Relaxed structures from a DFT study of these cases:
- an O vacancy with added 2 H near the interface of amorphous Al2O3 on amorphous InGaZnO4
- an O vacancy near the interface of amorphous Al2O3 on amorphous InGaZnO4

They can include metastable forms and reference structures, such as a clean host or a free molecule. Learned potentials proposed many of the starting structures, and made any amorphous part.

A periodic cell (Al52Ga20H2In20O157Zn20, charge +2), relaxed in r2SCAN:
271
Lattice="11 0 0 0 11 0 0 0 25.6374" pbc="T T T"
Ga 8.305 3.659 0.27
O 7.564 9.438 0.29
O 0.337 9.878 0.283
In 2.566 3.901 0.421
Zn 6.794 0.179 0.565
Zn 3.62 0.605 0.678
O 5.738 7.106 0.676
O 8.86 5.296 1.039
In 10.821 6.07 1.011
In 3.611 7.306 1.044
Ga 5.742 5.204 1.076
In 9.426 9.084 1.095
O 5.88 3.169 1.178
O 1.441 7.644 1.239
O 3.871 5.264 1.343
H 3.147 9.987 1.538
O 3.055 2.229 1.628
O 9.138 2.641 1.577
O 0.453 0.943 1.733
Zn 0.03 2.87 1.653
Zn 1.586 9.726 1.826
O 5.338 0.242 2.048
O 0.858 4.541 2.179
Ga 5.742 1.986 2.53
O 9.72 7.443 2.517
O 8.907 10.441 2.632
H 1.422 7.091 2.674
O 6.391 5.552 2.889
Zn 8.462 5.7 2.933
O 4.287 7.856 2.989
Ga 10.46 0.287 3.123
Ga 2.853 1.982 3.417
Zn 8.793 2.762 3.472
O 0.498 9.683 3.476
O 1.259 6.841 3.645
In 4.388 9.919 3.562
O 7.158 1.793 3.664
O 4.614 2.591 3.893
Ga 1.389 4.829 3.923
O 2.882 0.273 4.035
Zn 5.05 4.604 4.001
Ga 10.724 7.996 3.961
O 9.263 4.449 4.23
In 6.157 7.349 4.211
O 1.628 2.951 4.323
O 6.238 9.414 4.307
In 7.697 10.894 4.43
O 10.044 1.445 4.459
O 3.228 5.128 4.494
Zn 3.181 7.065 4.471
Zn 1.669 10.074 5.043
O 7.985 6.899 5.06
O 3.137 8.836 5.19
O 6.199 4.093 5.523
Ga 5.657 2.313 5.556
Zn 0.03 2.804 5.596
O 0.819 4.896 5.748
O 10.734 8.029 5.734
O 8.968 10.107 5.854
O 6.627 0.863 6.032
In 8.291 4.955 5.969
O 5.031 6.775 5.968
In 2.72 3.952 6.31
O 4.052 2.226 6.545
In 8.759 8.188 6.729
Zn 0.343 6.465 6.756
O 1.002 10.657 6.762
In 4.057 8.276 7.022
In 9.953 0.43 7.115
Zn 2.701 0.842 7.137
O 1.4 2.496 7.128
O 9.666 2.558 7.086
Zn 5.62 5.343 7.341
O 9.473 6.21 7.386
O 4.213 10.36 7.406
O 1.86 7.561 7.583
O 7.413 4.46 7.796
O 6.96 8.743 7.78
In 6.376 10.812 7.809
O 3.944 4.465 7.912
Ga 0.923 9.151 7.874
O 10.181 8.889 8.444
O 8.353 0.367 8.501
Ga 4.322 2.701 8.516
O 5.997 1.904 8.616
In 8.01 2.575 8.552
In 0.21 3.075 8.777
Zn 8.538 5.531 9.029
O 3.259 1.162 9.094
O 4.216 8.284 9.126
O 10.86 0.993 9.236
O 5.873 6.083 9.227
Ga 3.858 10.175 9.322
O 1.951 9.701 9.364
O 9.437 3.844 9.646
Zn 2.258 7.508 9.578
In 6.328 8.113 9.692
O 5.649 10.426 9.93
Zn 1.554 0.503 9.992
O 1.646 3.905 9.993
Ga 9.992 7.947 10.076
O 8.311 7.096 10.198
O 4.485 3.406 10.343
Ga 4.7 5.268 10.364
O 0.465 6.919 10.359
In 9.309 0.232 10.482
Zn 5.959 1.415 10.565
O 7.885 1.79 10.67
O 3.184 6.355 10.79
Ga 2.829 2.998 11.17
O 9.749 9.37 11.268
O 2.076 1.388 11.579
In 1.19 5.336 11.618
In 9.137 3.065 11.724
O 3.423 9.358 11.773
O 5.426 5.909 12.015
Zn 7.509 6.389 11.998
Ga 4.229 7.498 11.966
O 5.93 8.441 11.97
O 5.146 1.245 12.271
O 10.973 3.658 12.292
Zn 5.063 10.326 12.313
O 10.071 1.018 12.391
O 8.122 4.68 12.466
O 2.806 4.182 12.552
Ga 0.859 1.248 12.924
Ga 9.816 8.953 13.083
O 8.313 7.803 13.238
Ga 2.299 9.132 13.263
Zn 4.335 4.86 13.433
O 0.55 8.287 13.382
O 3.246 7.376 13.484
O 0.551 5.625 13.633
Ga 5.949 2.029 13.684
O 7.821 2.207 13.731
Ga 6.697 8.469 13.805
O 1.497 10.76 13.815
O 5.88 3.834 14.007
Al 0.041 4.004 14.098
Al 7.725 4.109 14.087
O 6.264 10.227 14.052
O 0.738 2.358 14.347
O 9.523 10.025 14.546
Al 0.637 7.008 14.629
In 9.31 1.135 14.809
O 9.399 3.82 14.867
O 7.444 5.625 15.055
O 3.09 9.266 15.066
O 5.718 7.641 15.227
O 4.116 5.715 15.314
Al 3.626 7.539 15.305
O 5.338 1.477 15.377
O 10.195 7.289 15.588
Al 1.907 10.47 15.564
O 1.965 6.792 15.722
Al 6.186 10.952 15.67
O 3.047 3.397 15.761
Al 5.806 5.744 15.838
O 0.668 4.26 15.987
Al 2.446 5.059 16.045
Al 8.64 6.534 16.047
Al 9.818 9.034 16.03
Al 1.375 2.512 16.062
O 7.833 0.337 16.222
O 2.226 0.999 16.279
O 8.172 8.3 16.324
O 0.461 9.705 16.344
Al 4.585 2.791 16.385
O 10.496 1.891 16.532
Al 9.777 3.594 16.689
O 5.721 4.145 16.771
O 5.525 9.778 16.795
Al 6.511 8.255 16.94
O 8.05 2.846 17.249
O 8.926 5.185 17.196
O 3.947 7.686 17.274
O 6.648 6.429 17.376
Al 7.258 4.37 17.622
O 2.732 10.194 17.721
Al 7.89 1.182 17.779
O 2.504 5.221 17.82
Al 4.181 9.33 17.844
O 4.279 1.965 17.902
O 1.531 2.6 18.033
Al 2.628 1.069 18.12
Al 0.988 9.61 18.056
Al 2.721 6.888 18.311
O 10.32 3.548 18.498
O 1.37 7.972 18.545
O 10.187 9.121 18.545
O 6.471 0.559 18.639
Al 10.871 1.807 18.624
Al 1.162 4.318 18.648
O 6.747 8.535 18.718
O 0.853 0.223 18.825
O 9.301 0.845 18.778
O 0.134 5.769 18.916
Al 9.461 5.08 19.214
Al 7.21 6.823 19.155
O 7.464 4.783 19.332
O 8.95 6.866 19.333
Al 10.702 7.47 19.273
Al 5.107 1.553 19.445
O 4.556 9.368 19.64
Al 9.482 10.32 19.647
Al 6.381 10.008 19.78
O 3.338 0.926 19.874
O 3.455 6.762 19.927
O 1.912 4.24 20.33
O 0.449 1.928 20.441
O 5.987 2.84 20.421
O 5.958 6.431 20.366
O 7.994 10.171 20.502
Al 0.967 0.211 20.711
Al 4.838 7.792 20.742
Al 6.162 4.658 20.772
O 5.578 0.391 20.878
O 9.764 4.73 20.946
O 2.072 9.771 20.852
Al 3.749 10.51 20.911
Al 2.957 5.494 21.043
O 0.105 7.502 21.012
O 10.44 10.379 21.09
Al 1.327 2.997 21.456
O 6.177 8.815 21.508
O 4.391 4.61 21.636
Al 6.608 1.696 21.767
Al 0.057 5.79 21.803
Al 1.673 8.173 21.761
O 3.602 8.206 22.032
O 1.822 6.276 22.148
Al 7.616 9.611 22.125
O 8.28 2.326 22.22
O 7.201 4.857 22.294
Al 8.875 4.161 22.373
O 1.007 0.47 22.547
O 2.714 2.443 22.489
O 0.45 3.959 22.611
O 3.87 10.905 22.727
Al 4.157 3.376 22.881
Al 10.63 10.228 22.867
O 7.044 0.109 23.016
O 9.075 9.063 22.998
O 5.641 2.434 23.085
O 9.824 5.925 23.124
Al 2.492 0.842 23.302
O 0.798 8.854 23.298
Al 6.587 5.737 23.708
O 5.037 6.444 23.686
Al 4.156 7.912 23.65
Al 5.371 10.8 23.659
Al 8.677 1.635 23.83
Al 9.291 7.451 23.756
O 10.015 0.493 24.21
O 9.323 3.49 24.188
O 7.603 7.134 24.214
Al 0.101 3.892 24.291
O 5.371 9.122 24.29
O 4.071 3.473 24.655
O 2.857 8.055 24.843
O 2.195 0.508 24.98
Al 5.74 2.662 24.965
Al 1.065 8.399 25.026
O 5.184 0.827 25.108
O 6.678 4.531 25.06
O 7.505 1.909 25.166
O 0.996 5.126 25.176
O 10.29 7.669 25.242
Al 6.566 8.173 25.216
O 0.634 2.567 25.339
Al 0.472 0.728 25.494

A periodic cell (Al52Ga20H2In20O157Zn20, charge +2), relaxed in r2SCAN:
271
Lattice="11 0 0 0 11 0 0 0 25.6374" pbc="T T T"
Ga 8.274 3.707 0.328
O 7.523 9.442 0.335
O 0.269 9.937 0.261
Zn 6.813 0.211 0.544
In 2.501 3.821 0.466
Zn 3.571 0.572 0.676
In 3.362 7.121 0.748
O 5.66 7.155 0.765
O 8.91 5.298 1.118
In 10.893 6.123 1.121
O 1.368 7.731 1.059
In 9.4 9.064 1.121
O 5.913 3.208 1.231
Ga 5.722 5.225 1.152
O 3.841 5.232 1.337
H 3.119 10.095 1.538
O 9.069 2.617 1.604
O 3.111 2.189 1.652
Zn 10.947 2.884 1.687
O 0.439 0.984 1.757
Zn 1.582 9.651 1.758
O 5.451 0.241 2.09
O 0.913 4.468 2.156
H 5.051 7.703 2.169
Ga 5.821 1.989 2.56
O 9.745 7.448 2.563
O 8.97 10.449 2.643
O 4.207 7.949 2.659
O 6.394 5.623 2.974
Zn 8.542 5.697 3.024
Ga 10.543 0.239 3.168
Ga 2.918 1.971 3.441
Zn 8.842 2.701 3.529
O 0.594 9.649 3.464
In 4.468 9.946 3.541
O 1.293 6.721 3.625
O 7.22 1.744 3.717
O 4.679 2.582 3.908
Ga 1.455 4.862 3.906
Ga 10.911 7.899 3.942
O 2.98 0.275 4.104
Zn 5.156 4.568 4.122
O 6.311 9.214 4.096
Zn 3.123 7.056 4.199
O 1.724 2.982 4.332
O 9.375 4.374 4.255
In 7.694 10.769 4.357
O 3.341 5.15 4.496
In 6.329 7.232 4.529
O 10.16 1.372 4.559
O 3.286 8.753 5.048
Zn 1.776 10.003 5.028
O 8.183 6.758 5.16
Ga 5.701 2.225 5.56
Zn 0.112 2.892 5.567
O 6.351 3.97 5.568
O 10.836 8.042 5.737
O 0.9 4.867 5.78
O 8.962 10.056 5.82
O 6.453 0.611 5.893
In 8.495 4.794 6.082
O 5.144 6.705 6.136
In 2.794 3.947 6.3
O 4.089 2.208 6.543
Zn 0.447 6.46 6.734
O 1.044 10.638 6.705
In 8.898 8.149 6.773
In 9.995 0.522 6.886
O 9.652 2.688 7.002
In 3.995 8.198 7.002
Zn 2.736 0.826 7.101
O 1.44 2.482 7.116
O 4.193 10.285 7.357
Zn 5.716 5.297 7.462
O 9.621 6.152 7.456
O 1.914 7.59 7.581
O 7.072 8.694 7.794
In 6.436 10.742 7.767
O 4.003 4.435 7.923
O 7.481 4.472 7.88
Ga 0.941 9.178 7.873
O 8.43 0.404 8.348
Ga 4.369 2.67 8.512
O 10.224 8.863 8.471
O 6.043 1.86 8.555
In 8.05 2.562 8.57
In 0.266 3.076 8.755
O 10.928 0.983 9.119
O 3.314 1.127 9.075
Zn 8.655 5.503 9.093
O 4.244 8.252 9.119
O 5.917 6.055 9.322
Ga 3.89 10.147 9.266
O 1.975 9.696 9.364
Zn 2.295 7.519 9.607
O 9.505 3.786 9.675
In 6.356 8.09 9.69
O 5.701 10.384 9.853
Zn 1.594 0.517 9.967
O 1.687 3.887 10.005
Ga 10.034 7.91 10.094
O 8.357 7.062 10.228
In 9.388 0.187 10.336
O 4.53 3.375 10.352
Ga 4.729 5.239 10.428
O 0.514 6.897 10.374
Zn 6.007 1.327 10.526
O 7.922 1.715 10.618
O 3.21 6.333 10.811
Ga 2.875 2.978 11.173
O 9.746 9.353 11.238
O 2.117 1.371 11.576
In 1.207 5.299 11.627
In 9.159 2.978 11.735
O 3.422 9.346 11.78
Zn 7.54 6.358 12.012
Ga 4.235 7.486 11.987
O 5.924 8.441 11.975
O 5.438 5.898 12.081
O 10.121 0.979 12.225
O 5.195 1.212 12.243
O 0.001 3.603 12.317
O 8.152 4.633 12.45
Zn 5.035 10.309 12.353
O 2.82 4.147 12.571
Ga 0.846 1.256 12.88
Ga 9.8 8.98 13.056
O 8.313 7.805 13.24
Ga 2.279 9.132 13.255
O 0.527 8.296 13.376
Zn 4.347 4.826 13.456
O 3.218 7.377 13.485
O 0.5 5.617 13.614
Ga 5.99 1.986 13.668
O 7.871 2.173 13.713
Ga 6.691 8.461 13.802
O 1.488 10.77 13.795
O 5.901 3.788 13.991
Al 0.007 3.991 14.11
Al 7.724 4.102 14.077
O 6.258 10.22 14.066
O 0.57 2.261 14.382
O 9.505 10.05 14.525
Al 0.609 7.004 14.608
In 9.347 1.151 14.864
O 9.367 3.831 14.897
O 7.419 5.632 15.034
O 3.057 9.268 15.07
O 5.696 7.643 15.226
O 4.096 5.711 15.307
Al 3.593 7.539 15.3
O 5.34 1.473 15.366
Al 1.873 10.48 15.548
O 10.174 7.298 15.578
O 3.022 3.385 15.736
O 1.935 6.782 15.704
Al 6.186 10.952 15.678
Al 5.785 5.757 15.833
O 0.659 4.252 15.941
Al 2.425 5.051 16.03
Al 8.619 6.539 16.026
Al 9.789 9.043 16.003
Al 1.333 2.511 16.073
O 7.831 0.344 16.24
O 2.188 1.005 16.277
O 8.144 8.306 16.31
O 0.419 9.732 16.338
Al 4.566 2.786 16.367
O 10.465 1.914 16.602
Al 9.727 3.609 16.715
O 5.694 4.151 16.757
O 5.501 9.784 16.792
Al 6.484 8.26 16.935
O 8.891 5.205 17.197
O 8.014 2.866 17.265
O 3.907 7.695 17.261
O 6.615 6.433 17.374
Al 7.218 4.392 17.63
O 2.694 10.211 17.722
Al 7.859 1.201 17.793
O 2.463 5.226 17.805
Al 4.141 9.342 17.822
O 4.25 1.976 17.892
O 1.506 2.624 18.034
Al 2.594 1.085 18.123
Al 0.947 9.638 18.054
Al 2.673 6.897 18.292
O 10.292 3.581 18.511
O 1.33 7.992 18.526
O 6.433 0.582 18.635
Al 10.834 1.832 18.626
O 10.153 9.149 18.552
Al 1.137 4.334 18.667
O 6.71 8.543 18.715
O 0.818 0.253 18.824
O 9.26 0.874 18.802
O 0.109 5.791 18.927
Al 9.431 5.104 19.223
Al 7.178 6.834 19.154
O 7.43 4.801 19.341
O 8.916 6.886 19.323
Al 10.665 7.495 19.262
Al 5.066 1.576 19.449
O 4.519 9.392 19.616
Al 9.434 10.34 19.653
Al 6.338 10.032 19.764
O 3.3 0.952 19.873
O 3.418 6.767 19.903
O 1.883 4.265 20.346
O 0.414 1.968 20.441
O 5.936 2.866 20.442
O 5.915 6.445 20.356
O 7.942 10.182 20.5
Al 0.921 0.248 20.71
Al 4.796 7.815 20.692
Al 6.119 4.683 20.79
O 2.026 9.807 20.847
O 5.532 0.41 20.871
Al 3.712 10.53 20.908
O 9.721 4.766 20.957
O 0.053 7.54 20.999
Al 2.916 5.53 21.054
O 10.389 10.425 21.091
Al 1.276 3.033 21.477
O 6.123 8.82 21.505
O 4.35 4.66 21.681
Al 1.612 8.217 21.749
Al 6.567 1.717 21.791
Al 0.005 5.84 21.804
O 3.57 8.238 21.974
O 1.772 6.326 22.14
Al 7.546 9.64 22.125
O 8.233 2.391 22.247
O 7.139 4.908 22.324
Al 8.829 4.238 22.399
O 0.959 0.514 22.538
O 2.671 2.483 22.505
O 0.409 4.012 22.635
O 3.823 10.931 22.735
Al 4.113 3.406 22.911
Al 10.558 10.289 22.866
O 6.97 0.142 22.997
O 9.001 9.105 23.007
O 5.594 2.457 23.108
O 9.754 5.973 23.115
Al 2.441 0.875 23.298
O 0.706 8.904 23.259
Al 4.14 8.001 23.587
Al 6.516 5.774 23.745
Al 5.322 10.856 23.678
O 4.967 6.507 23.792
Al 9.213 7.492 23.774
Al 8.675 1.74 23.854
O 9.976 0.562 24.206
O 9.292 3.557 24.224
O 7.53 7.165 24.25
Al 0.076 3.971 24.323
O 5.339 9.172 24.3
O 4.039 3.495 24.689
O 2.777 8.146 24.691
O 2.144 0.569 24.974
Al 5.705 2.692 24.997
Al 0.962 8.455 24.973
O 5.149 0.855 25.147
O 6.642 4.589 25.11
O 7.47 1.951 25.169
O 1.008 5.186 25.202
O 10.211 7.695 25.243
Al 6.497 8.203 25.258
O 0.594 2.621 25.362
Al 0.43 0.768 25.516

A periodic cell (Al52Ga20H2In20O157Zn20), relaxed in r2SCAN:
271
Lattice="11 0 0 0 11 0 0 0 25.6374" pbc="T T T"
O 7.605 9.424 0.227
Ga 8.308 3.62 0.278
O 0.391 9.86 0.297
In 2.567 3.916 0.416
Zn 6.88 0.165 0.658
Zn 3.65 0.598 0.674
O 5.774 7.083 0.651
In 10.771 5.988 0.999
In 3.661 7.298 1.034
Ga 5.773 5.179 1.076
O 8.806 5.261 1.062
In 9.46 9.064 1.085
O 5.868 3.147 1.155
O 1.463 7.481 1.184
O 3.9 5.255 1.299
H 3.135 9.972 1.384
O 3.041 2.225 1.607
O 9.181 2.611 1.568
O 0.43 0.905 1.731
Zn 0.065 2.854 1.656
Zn 1.64 10.244 1.948
O 5.376 0.224 2.095
O 0.909 4.514 2.125
H 1.365 7.353 2.196
Ga 5.709 1.999 2.534
O 9.713 7.436 2.486
O 8.784 10.541 2.457
O 6.383 5.512 2.874
Zn 8.451 5.767 3.006
O 4.231 7.877 2.954
Ga 10.33 0.279 3.109
Ga 2.795 2.034 3.41
O 0.398 9.701 3.429
Zn 8.785 2.814 3.458
O 7.182 1.823 3.584
O 1.222 6.848 3.591
In 4.319 9.92 3.579
O 2.688 0.238 3.795
O 4.565 2.572 3.894
Ga 1.397 4.936 3.884
Ga 10.753 7.953 3.948
Zn 5.034 4.61 4.014
O 9.351 4.452 4.235
O 1.599 3.036 4.311
In 6.083 7.284 4.259
O 6.135 9.343 4.326
In 7.511 10.856 4.258
Zn 3.034 7.136 4.374
O 10.074 1.46 4.471
O 3.242 5.188 4.49
O 7.974 6.83 4.998
Zn 1.552 10.094 5.047
O 3.057 8.898 5.151
O 6.209 4.076 5.502
Ga 5.571 2.346 5.584
Zn 10.997 3.101 5.57
O 8.876 10.068 5.586
O 10.706 8.109 5.734
O 0.843 5.011 5.753
O 6.452 0.806 5.882
In 8.32 4.9 5.998
O 5.009 6.822 6.055
In 2.712 4.07 6.353
In 9.831 0.638 6.56
O 3.978 2.29 6.571
In 8.701 8.213 6.638
O 0.884 10.77 6.74
Zn 0.322 6.558 6.779
O 9.555 2.771 6.918
In 3.918 8.315 7.01
O 1.333 2.616 7.137
Zn 2.569 0.961 7.192
Zn 5.621 5.445 7.393
O 9.451 6.279 7.4
O 4.116 10.424 7.367
O 1.766 7.712 7.628
In 6.315 10.836 7.706
O 7.359 4.519 7.822
O 6.999 8.813 7.795
Ga 0.816 9.315 7.936
O 3.964 4.519 7.957
O 8.382 0.478 8.126
In 8.013 2.611 8.498
Ga 4.332 2.75 8.541
O 6.001 1.913 8.582
O 10.094 9.043 8.599
In 0.202 3.134 8.829
Zn 8.521 5.56 9.034
O 3.231 1.238 9.135
O 4.173 8.364 9.12
O 5.872 6.158 9.282
Ga 3.827 10.265 9.27
O 10.869 1.142 9.444
O 1.915 9.803 9.399
O 9.38 3.834 9.642
Zn 2.256 7.623 9.612
In 6.306 8.183 9.692
O 5.635 10.462 9.872
O 1.715 3.915 10.002
In 9.278 10.945 9.98
Zn 1.536 0.56 10.136
Ga 9.989 7.923 10.143
O 8.314 7.092 10.246
O 4.543 3.435 10.366
Ga 4.707 5.302 10.391
O 0.497 6.947 10.396
Zn 6.039 1.358 10.544
O 7.996 1.546 10.58
O 3.2 6.417 10.798
Ga 2.885 2.994 11.18
O 9.79 9.401 11.305
In 1.264 5.359 11.597
O 2.14 1.41 11.712
In 9.149 2.864 11.698
O 3.39 9.376 11.845
O 5.449 5.945 12.049
Zn 7.543 6.292 11.98
Ga 4.23 7.534 11.991
O 5.902 8.503 11.977
O 10.932 3.725 12.16
O 5.19 1.264 12.257
Zn 5.035 10.355 12.343
O 8.125 4.548 12.423
O 2.864 4.221 12.526
O 10.122 1.137 12.788
Ga 0.946 1.296 13.089
Ga 9.812 8.935 13.096
O 8.314 7.755 13.224
Ga 2.293 9.134 13.328
Zn 4.353 4.904 13.446
O 0.563 8.266 13.426
O 3.264 7.358 13.523
Ga 5.928 2.054 13.702
O 0.659 5.576 13.689
O 7.786 2.205 13.805
Ga 6.702 8.453 13.771
Al 0.001 3.989 13.908
O 1.514 10.765 13.929
O 5.875 3.858 14.045
Al 7.758 4.072 14.078
O 6.27 10.21 14.062
O 0.996 2.611 14.352
O 9.505 9.931 14.591
Al 0.679 6.976 14.661
In 9.303 1.057 14.791
O 9.482 3.865 14.85
O 7.48 5.585 15.058
O 3.122 9.247 15.111
O 5.753 7.62 15.229
Al 3.664 7.523 15.331
O 5.326 1.456 15.389
O 4.142 5.709 15.357
O 10.228 7.228 15.611
Al 1.95 10.444 15.659
Al 6.195 10.935 15.667
O 3.077 3.41 15.85
Al 5.841 5.693 15.837
O 1.995 6.785 15.776
Al 1.405 2.535 16.11
Al 2.495 5.066 16.12
Al 8.67 6.483 16.057
Al 9.846 8.968 16.053
O 7.838 0.292 16.229
O 2.249 1.007 16.31
O 10.538 1.872 16.443
Al 4.605 2.766 16.419
O 0.712 4.268 16.396
O 8.209 8.237 16.372
O 0.479 9.66 16.384
Al 9.851 3.577 16.681
O 5.751 4.104 16.792
O 5.549 9.761 16.803
Al 6.528 8.222 16.933
O 8.08 2.797 17.224
O 8.935 5.139 17.212
O 3.988 7.682 17.302
O 6.653 6.397 17.38
Al 7.293 4.308 17.624
O 2.741 10.168 17.712
Al 7.917 1.145 17.773
O 4.303 1.925 17.928
O 2.615 5.226 17.889
Al 4.21 9.324 17.854
Al 2.645 1.046 18.149
O 1.544 2.533 18.11
Al 0.995 9.568 18.093
Al 2.77 6.892 18.346
O 10.292 3.479 18.532
Al 1.139 4.32 18.485
O 1.396 7.942 18.585
O 10.2 9.07 18.569
O 6.503 0.53 18.654
Al 10.898 1.781 18.695
O 6.762 8.505 18.72
O 9.333 0.799 18.766
O 0.865 0.174 18.864
O 0.113 5.745 18.861
Al 7.216 6.788 19.146
Al 9.467 5.033 19.218
O 7.47 4.731 19.334
Al 10.706 7.421 19.284
O 8.948 6.824 19.363
Al 5.129 1.507 19.461
O 4.575 9.344 19.648
Al 9.502 10.283 19.655
Al 6.404 9.972 19.785
O 3.359 0.875 19.893
O 3.477 6.767 19.967
O 1.87 4.251 20.286
O 5.998 2.799 20.428
O 5.971 6.395 20.362
O 0.442 1.873 20.49
O 8.014 10.147 20.512
Al 0.983 0.165 20.741
Al 6.169 4.62 20.762
Al 4.862 7.76 20.764
O 5.6 0.349 20.888
O 9.778 4.692 20.95
O 2.087 9.73 20.863
Al 3.768 10.46 20.939
Al 2.954 5.454 21.015
O 0.128 7.444 21.017
O 10.455 10.332 21.101
Al 1.341 3 21.413
O 6.207 8.777 21.505
O 4.389 4.564 21.606
Al 6.617 1.658 21.773
Al 0.086 5.738 21.813
Al 1.694 8.13 21.772
O 3.628 8.221 22.045
Al 7.633 9.583 22.133
O 8.284 2.291 22.21
O 1.858 6.247 22.157
O 7.2 4.825 22.284
O 2.72 2.414 22.447
Al 8.873 4.136 22.37
O 1.025 0.408 22.569
O 0.484 3.941 22.601
O 3.895 10.895 22.748
Al 4.161 3.341 22.865
Al 10.641 10.179 22.875
O 7.061 0.08 23.023
O 9.092 9.024 22.994
O 5.644 2.394 23.083
O 9.833 5.889 23.117
Al 2.506 0.832 23.3
O 0.811 8.811 23.303
O 5.036 6.416 23.647
Al 6.586 5.708 23.7
Al 4.162 7.89 23.661
Al 5.393 10.78 23.695
Al 8.677 1.606 23.824
Al 9.311 7.414 23.756
O 10.011 0.452 24.194
O 9.323 3.462 24.16
O 7.614 7.101 24.189
Al 0.1 3.85 24.272
O 5.385 9.091 24.287
O 4.059 3.434 24.633
O 2.864 8.041 24.852
O 2.202 0.527 24.974
Al 5.742 2.639 24.966
O 6.676 4.495 25.033
O 5.219 0.801 25.139
O 0.977 5.091 25.142
Al 1.077 8.401 25.05
O 7.523 1.891 25.168
O 10.316 7.64 25.233
Al 6.6 8.156 25.204
O 0.598 2.525 25.321
Al 0.461 0.704 25.45
